Relaxed structures from a DFT study of an adlayer of atomic H on Ni-terminated δ-Ni2Si(100) (axes b < a < c)

They can include metastable forms and reference structures, such as a clean host or a free molecule. Learned potentials proposed many of the starting structures, and made any amorphous part.

A slab (H24Ni48Si24), relaxed in rev-vdW-DF2 with the first 32 atoms held:
96
Lattice="10.2355 0 0 -0.551 10.2207 0 0 0 22.5" pbc="T T F"
Ni 0.311 1.679 6
Ni 7.85 4.234 6
Ni 5.154 6.789 6
Ni 2.457 9.344 6
Ni 4.737 0.949 6.646
Ni 2.041 3.504 6.646
Ni 9.58 6.059 6.646
Ni 6.883 8.614 6.646
Si 9.008 0.055 6.872
Si 6.311 2.61 6.872
Si 3.615 5.165 6.872
Si 0.918 7.72 6.872
Si 2.542 1.332 7.232
Si -0.155 3.887 7.232
Si 7.384 6.443 7.232
Si 4.687 8.998 7.232
Ni 8.507 2.226 7.459
Ni 5.81 4.782 7.459
Ni 3.114 7.337 7.459
Ni 0.417 9.892 7.459
Ni 6.777 0.401 8.104
Ni 4.081 2.956 8.104
Ni 1.384 5.511 8.104
Ni 8.923 8.067 8.104
Ni 0.762 2.154 8.508
Ni 8.3 4.709 8.508
Ni 5.604 7.264 8.508
Ni 2.907 9.819 8.508
Ni 9.268 0.329 9.154
Ni 6.571 2.884 9.154
Ni 3.874 5.439 9.154
Ni 1.178 7.994 9.154
Si 7.146 8.889 9.337
Si 4.969 1.216 9.416
Si 2.287 3.776 9.418
Si 9.808 6.338 9.362
Si 6.095 5.069 9.717
Si 0.724 10.153 9.708
Si 8.762 2.485 9.76
Si 3.331 7.617 9.768
Ni 0.07 4.156 9.873
Ni 7.646 6.734 9.928
Ni 4.944 9.251 9.98
Ni 2.783 1.669 10.08
Ni 7.224 0.814 10.537
Ni 4.601 3.424 10.556
Ni 1.709 5.968 10.623
Ni 9.409 8.581 10.604
Ni 0.35 1.556 10.969
Ni 7.962 4.386 10.978
Ni 5.171 6.862 10.987
Ni 2.605 9.517 10.993
H 0.499 4.834 11.357
Ni 7.028 8.566 11.649
Si 3.598 5.186 11.664
Ni 4.741 1.132 11.813
Si 6.431 2.673 11.802
Ni 1.499 3.544 11.889
Si 9.072 0.038 12.033
Si 0.699 7.461 11.96
Ni 8.606 2.29 12.21
Si 7.71 6.349 12.218
H 0.119 2.566 12.284
H 8.718 4.004 12.33
Ni 5.857 4.79 12.337
H 6.002 7.618 12.332
Si 4.916 9.177 12.3
H 3.697 0.094 12.372
Si 2.473 1.554 12.424
Ni 2.996 7.478 12.356
H 4.923 6.171 12.45
H 1.946 8.789 12.478
Ni 0.516 9.777 12.453
Ni 9.833 5.498 12.712
Ni 6.943 0.55 12.986
Ni 3.833 3.321 12.981
Ni 9.074 7.964 13.174
H 5.544 1.143 13.359
H 6.768 5.643 13.401
H 4.069 8.397 13.394
H 1.669 0.622 13.526
H 5.293 3.82 13.54
Ni 2.278 5.353 13.467
H 7.918 1.696 13.619
H 9.84 6.703 13.8
H -0.036 9.022 13.753
H 3.337 2.082 13.872
H 2.818 6.787 13.851
Si 0.743 3.931 14.063
H 3.414 4.382 14.104
H 9.506 4.543 14.106
H 7.964 8.51 14.363
H 6.314 10.213 14.364
H 8.49 8.034 14.767
H 1.54 5.124 14.907
H 0.692 2.795 15.027

A slab (H24Ni48Si24), relaxed in rev-vdW-DF2 with the first 32 atoms held:
96
Lattice="10.2355 0 0 -0.551 10.2207 0 0 0 22.5" pbc="T T F"
Ni 0.311 1.679 6
Ni 7.85 4.234 6
Ni 5.154 6.789 6
Ni 2.457 9.344 6
Ni 4.737 0.949 6.646
Ni 2.041 3.504 6.646
Ni 9.58 6.059 6.646
Ni 6.883 8.614 6.646
Si 9.008 0.055 6.872
Si 6.311 2.61 6.872
Si 3.615 5.165 6.872
Si 0.918 7.72 6.872
Si 2.542 1.332 7.232
Si -0.155 3.887 7.232
Si 7.384 6.443 7.232
Si 4.687 8.998 7.232
Ni 8.507 2.226 7.459
Ni 5.81 4.782 7.459
Ni 3.114 7.337 7.459
Ni 0.417 9.892 7.459
Ni 6.777 0.401 8.104
Ni 4.081 2.956 8.104
Ni 1.384 5.511 8.104
Ni 8.923 8.067 8.104
Ni 0.762 2.154 8.508
Ni 8.3 4.709 8.508
Ni 5.604 7.264 8.508
Ni 2.907 9.819 8.508
Ni 9.268 0.329 9.154
Ni 6.571 2.884 9.154
Ni 3.874 5.439 9.154
Ni 1.178 7.994 9.154
Si 5.007 1.22 9.347
Si 2.263 3.756 9.273
Si 9.813 6.329 9.318
Si 7.153 8.902 9.381
Si 8.78 2.505 9.727
Si 6.068 5.075 9.701
Si 3.34 7.615 9.73
Si 0.708 10.141 9.717
Ni 4.965 9.273 9.943
Ni 2.827 1.599 10.001
Ni 7.589 6.741 10.024
Ni 0.065 4.154 10.069
Ni 9.449 8.569 10.619
Ni 7.268 0.995 10.674
Ni 4.671 3.37 10.651
Ni 1.702 6.07 10.697
Ni 0.396 1.654 10.886
Ni 7.768 4.181 10.964
Ni 5.154 6.872 10.994
Ni 2.537 9.419 11.001
Ni 1.982 3.424 11.512
Ni 9.399 6.055 11.547
Ni 4.867 0.923 11.65
Si 3.665 5.223 11.599
Ni 6.84 8.731 11.693
Si 9.032 0.09 11.892
Si 6.296 2.687 12.175
Si 0.76 7.551 12.226
Si 4.637 8.981 12.246
Si 2.803 1.45 12.402
Ni 8.862 2.367 12.418
H 0.057 1.502 12.473
Si 0.048 4.251 12.538
H 4.91 6.315 12.5
Si 7.47 6.721 12.494
Ni 2.992 7.434 12.537
H 1.962 8.889 12.526
Ni 0.543 10.042 12.48
H 7.351 4.081 12.56
Ni 5.942 4.98 12.583
H 9.136 5.494 12.968
H 5.321 0.345 13.127
H 2.189 3.526 13.127
Ni 3.92 3.455 13.087
Ni 9.056 8.292 13.066
H 6.035 8.62 13.071
Ni 2.04 5.209 13.199
Ni 6.999 0.862 13.306
H 1.897 0.663 13.585
H 9.422 3.308 13.591
H 3.931 8.289 13.582
H 8.417 1.535 13.682
H 6.729 5.848 13.71
H 9.674 9.681 13.676
H 3.587 2.03 13.838
H 6.384 2.218 13.829
H 5.17 4.16 13.809
H 0.026 7.576 13.803
H 2.524 6.575 13.869
H 0.696 4.89 14.021
H 8.065 7.586 14.037
H 3.231 4.521 14.132
H 6.905 10.038 14.563
H 6.836 0.27 14.861

A slab (H24Ni48Si24), relaxed in rev-vdW-DF2 with the first 32 atoms held:
96
Lattice="10.2355 0 0 -0.551 10.2207 0 0 0 22.5" pbc="T T F"
Ni 0.311 1.679 6
Ni 7.85 4.234 6
Ni 5.154 6.789 6
Ni 2.457 9.344 6
Ni 4.737 0.949 6.646
Ni 2.041 3.504 6.646
Ni 9.58 6.059 6.646
Ni 6.883 8.614 6.646
Si 9.008 0.055 6.872
Si 6.311 2.61 6.872
Si 3.615 5.165 6.872
Si 0.918 7.72 6.872
Si 2.542 1.332 7.232
Si -0.155 3.887 7.232
Si 7.384 6.443 7.232
Si 4.687 8.998 7.232
Ni 8.507 2.226 7.459
Ni 5.81 4.782 7.459
Ni 3.114 7.337 7.459
Ni 0.417 9.892 7.459
Ni 6.777 0.401 8.104
Ni 4.081 2.956 8.104
Ni 1.384 5.511 8.104
Ni 8.923 8.067 8.104
Ni 0.762 2.154 8.508
Ni 8.3 4.709 8.508
Ni 5.604 7.264 8.508
Ni 2.907 9.819 8.508
Ni 9.268 0.329 9.154
Ni 6.571 2.884 9.154
Ni 3.874 5.439 9.154
Ni 1.178 7.994 9.154
Si 2.264 3.768 9.198
Si 7.145 8.886 9.343
Si 5.02 1.206 9.361
Si 9.837 6.334 9.407
Si 6.08 5.084 9.644
Si 8.751 2.519 9.729
Si 3.378 7.612 9.695
Si 0.684 10.149 9.762
Ni 2.829 1.585 9.879
Ni 0.095 4.177 10
Ni 7.629 6.71 10.003
Ni 4.956 9.263 9.97
Ni 7.213 0.924 10.619
Ni 9.394 8.521 10.6
Ni 4.703 3.436 10.714
Ni 1.775 6.098 10.661
Ni 0.329 1.748 10.912
Ni 7.716 4.234 11.036
Ni 2.526 9.29 11.014
Ni 5.085 6.71 11.096
H 3.554 2.343 11.204
Ni 2.048 3.37 11.424
Ni 6.792 8.515 11.648
Ni 4.662 1.02 11.811
Si 3.574 5.164 11.801
Ni 9.579 5.989 11.785
Si 8.336 10.142 11.87
Si 0.871 7.763 12.045
Si 6.377 2.609 12.119
Si 4.66 8.95 12.239
H 8.699 4.709 12.293
Si 7.324 6.372 12.281
Ni 0.356 10.013 12.31
H 3.411 0.138 12.36
Ni 8.63 2.145 12.432
Si 0.043 3.835 12.408
H 10.077 1.155 12.467
H 4.966 6.136 12.641
Si 2.413 1.508 12.746
Ni 2.987 7.4 12.725
Ni 5.796 4.718 12.893
Ni 8.909 8.085 13.039
Ni 6.788 0.416 13.078
Ni 1.705 5.205 13.075
H 7.235 7.98 13.161
H 5.408 1.251 13.28
Ni 3.635 3.386 13.253
H 9.153 6.521 13.307
H 1.829 8.142 13.441
H 9.41 2.991 13.564
H 6.459 3.469 13.57
H 4.058 8.255 13.629
H 1.561 0.459 13.698
H 7.871 1.51 13.684
H 6.81 5.72 13.718
H 0.513 4.651 13.943
H 2.511 6.346 13.905
H 3.181 2.085 14.15
H 4.727 4.245 14.081
H 2.614 4.332 14.063
H 9.295 8.91 14.411
H 5.922 9.777 14.478
H 7.124 0.028 14.673
H 9.003 8.17 14.684

A slab (H25Ni48Si24), relaxed in rev-vdW-DF2 with the first 32 atoms held:
97
Lattice="10.2355 0 0 -0.551 10.2207 0 0 0 22.5" pbc="T T F"
Ni 0.311 1.679 6
Ni 7.85 4.234 6
Ni 5.154 6.789 6
Ni 2.457 9.344 6
Ni 4.737 0.949 6.646
Ni 2.041 3.504 6.646
Ni 9.58 6.059 6.646
Ni 6.883 8.614 6.646
Si 9.008 0.055 6.872
Si 6.311 2.61 6.872
Si 3.615 5.165 6.872
Si 0.918 7.72 6.872
Si 2.542 1.332 7.232
Si -0.155 3.887 7.232
Si 7.384 6.443 7.232
Si 4.687 8.998 7.232
Ni 8.507 2.226 7.459
Ni 5.81 4.782 7.459
Ni 3.114 7.337 7.459
Ni 0.417 9.892 7.459
Ni 6.777 0.401 8.104
Ni 4.081 2.956 8.104
Ni 1.384 5.511 8.104
Ni 8.923 8.067 8.104
Ni 0.762 2.154 8.508
Ni 8.3 4.709 8.508
Ni 5.604 7.264 8.508
Ni 2.907 9.819 8.508
Ni 9.268 0.329 9.154
Ni 6.571 2.884 9.154
Ni 3.874 5.439 9.154
Ni 1.178 7.994 9.154
Si 2.261 3.782 9.235
Si 7.144 8.865 9.305
Si 5.008 1.211 9.411
Si 9.825 6.334 9.404
Si 8.767 2.504 9.692
Si 6.092 5.051 9.69
Si 0.679 10.173 9.741
Ni 2.812 1.602 9.836
Si 3.353 7.612 9.754
Ni 4.957 9.263 9.911
Ni 0.065 4.157 10.005
Ni 7.612 6.678 10.068
Ni 1.794 5.982 10.549
Ni 9.354 8.485 10.517
Ni 7.178 0.97 10.64
Ni 4.693 3.402 10.717
Ni 2.591 9.451 10.927
Ni 0.233 1.638 11.026
Ni 7.823 4.154 11.09
Ni 5.111 6.722 11.091
H 3.44 2.334 11.212
Ni 1.966 3.291 11.453
Ni 6.766 8.641 11.593
Si 3.56 5.154 11.733
Si 8.92 0.024 11.814
Ni 9.659 6.105 11.775
Ni 4.471 1.191 12.045
H 1.111 6.416 12.002
Si 6.395 2.613 12.16
Si 0.773 8.805 12.157
Si 4.565 9.147 12.204
H 8.637 5.018 12.338
H 3.17 0.286 12.398
Si -0.082 3.83 12.381
Si 7.463 6.584 12.418
H 5.77 7.714 12.379
Ni 2.746 7.486 12.493
H 4.883 6.093 12.606
Ni 8.685 2.11 12.787
Ni 5.797 4.758 12.815
Si 2.243 1.625 13.047
Ni 1.676 5.184 12.999
Ni 8.916 8.247 12.963
Ni 6.657 0.479 13.088
H 9.82 6.986 13.233
Ni 0.377 0.382 13.28
Ni 3.596 3.459 13.267
H 1.685 8.196 13.416
H 3.903 8.323 13.429
H 5.227 1.054 13.5
H 9.093 3.341 13.649
H 6.415 3.581 13.581
H 6.786 5.76 13.66
H 2.371 6.46 13.728
H 7.466 1.755 13.775
H 0.445 4.659 13.853
H 7.894 7.633 13.94
H 9.547 1.402 13.964
H 4.731 4.349 14.017
H 2.612 4.447 14.072
H 9.414 9.325 14.11
H 1.556 0.712 14.31
H 3.189 2.316 14.322
H 6.735 9.704 14.296
H 6.098 10.089 14.649

A slab (H25Ni48Si24), relaxed in rev-vdW-DF2 with the first 32 atoms held:
97
Lattice="10.2355 0 0 -0.551 10.2207 0 0 0 22.5" pbc="T T F"
Ni 0.311 1.679 6
Ni 7.85 4.234 6
Ni 5.154 6.789 6
Ni 2.457 9.344 6
Ni 4.737 0.949 6.646
Ni 2.041 3.504 6.646
Ni 9.58 6.059 6.646
Ni 6.883 8.614 6.646
Si 9.008 0.055 6.872
Si 6.311 2.61 6.872
Si 3.615 5.165 6.872
Si 0.918 7.72 6.872
Si 2.542 1.332 7.232
Si -0.155 3.887 7.232
Si 7.384 6.443 7.232
Si 4.687 8.998 7.232
Ni 8.507 2.226 7.459
Ni 5.81 4.782 7.459
Ni 3.114 7.337 7.459
Ni 0.417 9.892 7.459
Ni 6.777 0.401 8.104
Ni 4.081 2.956 8.104
Ni 1.384 5.511 8.104
Ni 8.923 8.067 8.104
Ni 0.762 2.154 8.508
Ni 8.3 4.709 8.508
Ni 5.604 7.264 8.508
Ni 2.907 9.819 8.508
Ni 9.268 0.329 9.154
Ni 6.571 2.884 9.154
Ni 3.874 5.439 9.154
Ni 1.178 7.994 9.154
Si 2.283 3.795 9.225
Si 5.056 1.239 9.341
Si 9.836 6.341 9.386
Si 7.122 8.884 9.411
Si 8.797 2.515 9.675
Si 6.082 5.055 9.688
Si 3.395 7.62 9.668
Si 0.642 10.149 9.718
Ni 2.798 1.582 9.803
Ni 0.095 4.167 9.981
Ni 7.647 6.705 10.003
Ni 4.937 9.286 10.11
H 3.524 0.238 10.459
Ni 7.224 1.01 10.57
Ni 4.618 3.405 10.69
Ni 1.814 6.142 10.718
Ni 9.495 8.476 10.656
Ni 0.201 1.57 11.074
Ni 7.738 4.117 11.064
Ni 4.989 6.592 11.107
Ni 2.355 9.086 11.137
H 3.436 2.37 11.29
Ni 1.922 3.228 11.405
H 0.809 5.058 11.446
Ni 6.652 8.347 11.748
Si 8.197 10.009 11.687
Ni 4.33 0.944 11.79
Ni 9.576 5.853 11.794
Si 3.553 5.105 12.003
Si 6.315 2.447 12.103
Si 7.249 6.174 12.256
Si 0.721 7.767 12.255
H 8.692 4.575 12.377
H 5.573 7.336 12.447
Si 4.435 8.811 12.449
H 3.181 0.022 12.512
Si 10.033 3.461 12.541
Si 2.122 1.335 12.808
Ni 5.733 4.495 12.787
Ni 6.465 0.27 12.851
Ni 8.611 1.673 12.874
Ni 2.792 7.218 12.887
Ni -0.154 10.044 12.92
Ni 1.553 4.945 13.088
Ni 8.727 7.833 13.052
H 5.274 1.265 13.207
Ni 3.531 3.155 13.204
H 9.67 6.597 13.335
H 7.313 8.479 13.269
H 6.527 3.35 13.516
H 6.564 5.598 13.658
H 1.595 7.928 13.662
H 9.564 0.726 13.751
H 9.058 2.871 13.818
H 3.847 7.988 13.808
H 7.531 0.975 13.882
H 0.356 4.33 13.939
H 5.311 9.523 13.896
H 1.5 0.31 13.988
H 4.686 4.002 13.981
H 2.527 4.084 14.033
H 2.301 6.102 13.983
H 9.474 8.953 13.963
H 2.995 1.962 14.155
H 8.32 7.494 14.429

A slab (H25Ni48Si24), relaxed in rev-vdW-DF2 with the first 32 atoms held:
97
Lattice="10.2355 0 0 -0.551 10.2207 0 0 0 22.5" pbc="T T F"
Ni 0.311 1.679 6
Ni 7.85 4.234 6
Ni 5.154 6.789 6
Ni 2.457 9.344 6
Ni 4.737 0.949 6.646
Ni 2.041 3.504 6.646
Ni 9.58 6.059 6.646
Ni 6.883 8.614 6.646
Si 9.008 0.055 6.872
Si 6.311 2.61 6.872
Si 3.615 5.165 6.872
Si 0.918 7.72 6.872
Si 2.542 1.332 7.232
Si -0.155 3.887 7.232
Si 7.384 6.443 7.232
Si 4.687 8.998 7.232
Ni 8.507 2.226 7.459
Ni 5.81 4.782 7.459
Ni 3.114 7.337 7.459
Ni 0.417 9.892 7.459
Ni 6.777 0.401 8.104
Ni 4.081 2.956 8.104
Ni 1.384 5.511 8.104
Ni 8.923 8.067 8.104
Ni 0.762 2.154 8.508
Ni 8.3 4.709 8.508
Ni 5.604 7.264 8.508
Ni 2.907 9.819 8.508
Ni 9.268 0.329 9.154
Ni 6.571 2.884 9.154
Ni 3.874 5.439 9.154
Ni 1.178 7.994 9.154
Si 7.145 8.888 9.349
Si 4.974 1.2 9.352
Si 2.275 3.786 9.393
Si 9.812 6.342 9.365
Si 6.109 5.093 9.703
Si 0.725 10.159 9.658
Si 8.781 2.47 9.774
Si 3.322 7.62 9.77
Ni 0.07 4.16 9.876
Ni 7.658 6.739 9.942
Ni 4.928 9.251 9.986
Ni 2.774 1.685 10.092
Ni 7.236 0.793 10.536
Ni 4.629 3.438 10.537
Ni 1.71 5.968 10.647
Ni 9.42 8.609 10.634
Ni 0.358 1.434 11.032
Ni 7.958 4.365 10.981
Ni 5.141 6.861 11.01
Ni 2.525 9.511 10.98
H 3.732 2.45 11.444
H 0.479 4.818 11.367
Si 3.599 5.216 11.668
Ni 6.999 8.545 11.659
Ni 4.746 1.085 11.771
Si 6.466 2.645 11.77
Ni 1.353 3.479 11.984
Si 0.67 7.448 11.98
Si 8.507 10.203 12.105
Ni 8.61 2.249 12.223
Si 7.669 6.31 12.226
H 3.557 0.127 12.322
H 8.704 3.973 12.337
Ni 5.836 4.745 12.341
Si 4.882 9.146 12.295
H 0.062 2.478 12.354
Ni 2.932 7.565 12.43
H 5.976 7.61 12.369
Si 2.292 1.458 12.537
H 4.928 6.13 12.468
Ni 0.532 9.673 12.63
Ni 9.805 5.482 12.713
Ni 6.908 0.529 12.985
Ni 3.728 3.307 12.959
H 1.787 8.577 13.019
Ni 8.997 7.922 13.198
H 5.498 1.126 13.332
Ni 2.227 5.351 13.43
H 6.74 5.588 13.416
H 4.018 8.419 13.426
H 5.214 3.773 13.51
H 7.875 1.677 13.626
H 1.579 0.521 13.723
H 3.282 1.976 13.822
H 2.876 6.727 13.849
H 9.836 6.697 13.793
H -0.202 9.012 13.876
Si 0.687 3.961 14.13
H 3.344 4.392 14.078
H 9.454 4.564 14.163
H 7.862 8.412 14.388
H 6.285 10.177 14.356
H 8.366 7.899 14.775
H 1.51 5.194 14.886
H 0.669 2.877 15.155

A slab (H25Ni48Si24), relaxed in rev-vdW-DF2 with the first 32 atoms held:
97
Lattice="10.2355 0 0 -0.551 10.2207 0 0 0 22.5" pbc="T T F"
Ni 0.311 1.679 6
Ni 7.85 4.234 6
Ni 5.154 6.789 6
Ni 2.457 9.344 6
Ni 4.737 0.949 6.646
Ni 2.041 3.504 6.646
Ni 9.58 6.059 6.646
Ni 6.883 8.614 6.646
Si 9.008 0.055 6.872
Si 6.311 2.61 6.872
Si 3.615 5.165 6.872
Si 0.918 7.72 6.872
Si 2.542 1.332 7.232
Si -0.155 3.887 7.232
Si 7.384 6.443 7.232
Si 4.687 8.998 7.232
Ni 8.507 2.226 7.459
Ni 5.81 4.782 7.459
Ni 3.114 7.337 7.459
Ni 0.417 9.892 7.459
Ni 6.777 0.401 8.104
Ni 4.081 2.956 8.104
Ni 1.384 5.511 8.104
Ni 8.923 8.067 8.104
Ni 0.762 2.154 8.508
Ni 8.3 4.709 8.508
Ni 5.604 7.264 8.508
Ni 2.907 9.819 8.508
Ni 9.268 0.329 9.154
Ni 6.571 2.884 9.154
Ni 3.874 5.439 9.154
Ni 1.178 7.994 9.154
Si 2.259 3.78 9.215
Si 7.146 8.843 9.293
Si 5.004 1.216 9.379
Si 9.827 6.328 9.412
Si 8.794 2.539 9.655
Si 6.076 5.051 9.743
Si 3.354 7.615 9.696
Si 0.657 10.17 9.743
Ni 2.793 1.582 9.817
Ni 0.08 4.171 10.016
Ni 4.957 9.277 9.983
Ni 7.599 6.69 10.086
Ni 9.378 8.445 10.522
Ni 7.265 1.011 10.64
Ni 4.622 3.384 10.646
Ni 1.822 5.999 10.581
Ni 2.513 9.353 10.938
Ni 0.232 1.692 11.046
Ni 7.861 4.158 11.096
Ni 5.059 6.819 11.1
H 3.378 2.328 11.196
H 5.88 10.009 11.28
Ni 1.988 3.321 11.428
Si 9.049 0.006 11.7
Ni 6.77 8.662 11.722
Si 3.569 5.152 11.759
Ni 9.701 6.086 11.783
Ni 4.322 1.116 11.961
Si 6.319 2.608 12.073
H 1.175 6.4 12.084
H 3.008 0.247 12.325
Si 0.735 8.77 12.266
Si 4.346 9.038 12.331
Si -0.093 3.775 12.396
H 8.698 5.002 12.364
Si 7.474 6.506 12.409
H 5.651 7.705 12.37
Ni 5.798 4.763 12.528
H 4.845 6.076 12.616
Ni 2.63 7.443 12.653
Ni 8.562 2.072 12.757
Ni 6.47 0.453 13.038
Si 2.173 1.646 13.03
Ni 8.886 8.204 12.986
Ni 1.707 5.105 13.051
Ni 3.692 3.359 13.201
H 9.851 6.989 13.226
Ni 0.315 0.396 13.308
H 6.815 9.411 13.286
H 5.145 1.23 13.39
H 9.029 3.276 13.629
H 6.772 5.563 13.567
H 1.595 8.207 13.573
H 3.799 8.212 13.608
H 7.443 1.511 13.821
H 5.081 3.973 13.816
H 9.376 1.322 13.945
H 0.464 4.502 13.871
H 2.281 6.368 13.865
H 7.883 7.428 13.914
H 2.772 4.396 14.043
H 9.341 9.342 14.126
H 3.23 2.279 14.279
H 1.45 0.863 14.353
H 5.827 10.196 14.432
